Relaxed point defects in HgRh2Se4 (Fd-3m)

Each is one defect in a periodic cell, named by the atoms that it adds and removes. Nearby atoms may have rearranged, and its site needn't be the most stable one. Unless it was free, the lattice is the bulk crystal's, which may come from another functional.

Rh in place of one Se atom (Hg8Rh17Se31, charge +2, atomic moments summing to 0.9 μB), loosely relaxed in r2SCAN+rVV10:
56
Lattice="0 0 10.6667 0 -10.6667 0 10.6667 0 0" pbc="T T T"
Se 7.795 -10.528 0.137
Se 5.505 -8.255 0.119
Se 2.476 -5.175 0.106
Se 0.19 -2.887 0.139
Hg 6.691 -4.029 1.284
Hg 2.47 -8.326 2.341
Se 5.505 -10.547 2.412
Se 7.683 -8.278 2.389
Se 0.196 -5.106 2.371
Se 2.487 -2.862 2.432
Rh 5.227 -8.086 2.58
Rh 2.707 -5.312 2.567
Rh 0.024 -2.649 2.645
Rh 8.015 -0.042 2.626
Se 5.138 -5.599 2.793
Se 8.219 -2.493 2.821
Se 10.552 -0.14 2.761
Hg 8.895 -6.721 3.945
Rh 0.884 -6.707 3.959
Hg 4.035 -1.369 3.984
Se 5.137 -7.874 5.067
Se 2.803 -5.559 5.107
Se 10.483 -2.506 5.093
Se 8.198 -0.214 5.087
Rh 5.331 -5.385 5.283
Rh 8.007 -2.683 5.306
Rh 10.662 -0.054 5.252
Rh 2.706 -8.099 5.355
Se 2.477 -10.56 5.491
Se 7.763 -5.133 5.533
Se 5.523 -2.902 5.496
Se 0.196 -8.297 5.559
Hg 6.691 -9.383 6.637
Hg 1.333 -3.985 6.682
Se 0.19 -10.525 7.781
Se 2.488 -8.235 7.805
Se 5.523 -5.17 7.765
Se 7.817 -2.877 7.791
Rh 0.026 -8.018 8.015
Rh 8.007 -5.363 7.982
Rh 5.337 -2.698 7.967
Rh 2.671 -0.036 7.993
Se 8.22 -7.847 8.174
Se 10.483 -5.571 8.163
Se 2.864 -2.478 8.189
Se 5.129 -0.221 8.157
Hg 4.035 -6.682 9.297
Hg 9.353 -1.329 9.338
Se 5.13 -2.51 10.444
Se 10.553 -7.907 10.525
Se 8.198 -5.579 10.451
Se 2.786 -0.142 10.524
Rh 8.015 -8.039 10.625
Rh 10.661 -5.416 10.614
Rh 2.672 -2.673 10.632
Rh 5.283 -0.052 10.614

Rh in place of one Hg atom (Hg7Rh17Se32, charge +1), relaxed in r2SCAN+rVV10:
56
Lattice="0 0 10.6667 0 -10.6667 0 10.6667 0 0" pbc="T T T"
Rh 8.033 -8.013 0.042
Rh 0.018 -5.358 0.043
Se 7.815 -10.481 0.181
Se 5.526 -8.204 0.16
Se 2.485 -5.139 0.177
Se 0.205 -2.854 0.161
Rh 1.331 -9.333 1.329
Hg 6.672 -4.003 1.347
Se 5.525 -10.502 2.458
Se 7.769 -8.169 2.493
Se 0.168 -5.096 2.493
Se 2.507 -2.858 2.461
Rh 8.032 -10.619 2.649
Rh 5.26 -8.048 2.615
Rh 2.617 -5.363 2.642
Rh 0.054 -2.592 2.615
Se 2.697 -7.914 2.746
Se 5.098 -5.564 2.824
Se 8.234 -2.43 2.826
Se 10.573 -0.015 2.753
Hg 9.299 -6.635 4.028
Hg 4.013 -1.337 4.025
Se 5.098 -7.838 5.098
Se 2.825 -5.547 5.117
Se 10.507 -2.43 5.099
Se 8.211 -0.16 5.121
Rh 0.019 -10.618 5.304
Rh 2.618 -8.022 5.298
Rh 5.313 -5.356 5.305
Rh 8.024 -2.646 5.307
Se 2.487 -10.486 5.527
Se 7.8 -5.131 5.531
Se 5.536 -2.87 5.513
Se 0.168 -8.169 5.567
Hg 6.673 -9.317 6.658
Hg 1.323 -4.004 6.659
Se 0.205 -10.501 7.807
Se 2.506 -8.199 7.803
Se 5.536 -5.15 7.791
Se 7.819 -2.869 7.793
Rh 2.669 -10.66 8.014
Rh 8.024 -5.354 8.017
Rh 5.335 -2.667 7.996
Rh 0.052 -8.048 8.071
Se 8.232 -7.835 8.231
Se 10.507 -5.563 8.232
Se 2.855 -2.465 8.195
Se 5.141 -0.189 8.192
Hg 4.013 -6.637 9.326
Hg 9.302 -1.338 9.324
Se 8.21 -5.541 10.502
Se 5.141 -2.47 10.474
Se 10.574 -7.907 10.649
Se 2.762 -0.073 10.595
Rh 2.67 -2.652 10.665
Rh 5.324 -0.002 10.66

Rh in place of one Hg atom (Hg7Rh17Se32, charge +2, atomic moments summing to 0.9 μB), relaxed in r2SCAN+rVV10:
56
Lattice="0 0 10.6667 0 -10.6667 0 10.6667 0 0" pbc="T T T"
Rh 5.309 -10.648 0.014
Rh 8.038 -8.021 0.037
Rh 0.025 -5.364 0.038
Rh 2.649 -2.641 0.017
Se 7.804 -10.486 0.176
Se 5.539 -8.19 0.166
Se 2.49 -5.133 0.175
Se 0.191 -2.868 0.167
Rh 1.324 -9.321 1.341
Hg 6.67 -4.002 1.336
Se 5.539 -10.497 2.473
Se 7.788 -8.172 2.49
Se 0.172 -5.118 2.49
Se 2.501 -2.869 2.473
Rh 8.037 -10.625 2.642
Rh 5.293 -8.04 2.623
Rh 2.625 -5.366 2.638
Rh 0.044 -2.626 2.623
Se 2.737 -7.919 2.742
Se 10.589 -0.065 2.743
Se 5.107 -5.56 2.827
Se 8.228 -2.437 2.828
Hg 9.285 -6.62 4.043
Hg 4.022 -1.347 4.031
Se 5.107 -7.834 5.104
Se 2.827 -5.547 5.116
Se 10.505 -2.437 5.104
Se 8.214 -0.16 5.117
Rh 0.026 -10.623 5.297
Rh 2.625 -8.025 5.296
Rh 5.311 -5.353 5.308
Rh 8.022 -2.642 5.309
Se 2.491 -10.488 5.531
Se 0.173 -8.172 5.544
Se 7.795 -5.124 5.538
Se 5.536 -2.868 5.524
Hg 6.67 -9.327 6.661
Hg 1.331 -4.001 6.662
Se 0.192 -10.497 7.793
Se 2.5 -8.188 7.792
Se 5.536 -5.138 7.793
Se 7.809 -2.868 7.793
Rh 2.65 -10.644 8.023
Rh 0.044 -8.041 8.037
Rh 8.022 -5.352 8.021
Rh 5.325 -2.655 8.006
Se 8.227 -7.833 8.224
Se 10.505 -5.559 8.224
Se 2.842 -2.454 8.207
Se 5.127 -0.174 8.207
Hg 4.023 -6.631 9.315
Hg 9.298 -1.348 9.314
Se 8.214 -5.545 10.502
Se 5.126 -2.456 10.488
Se 10.589 -7.918 10.598
Se 2.739 -0.066 10.598
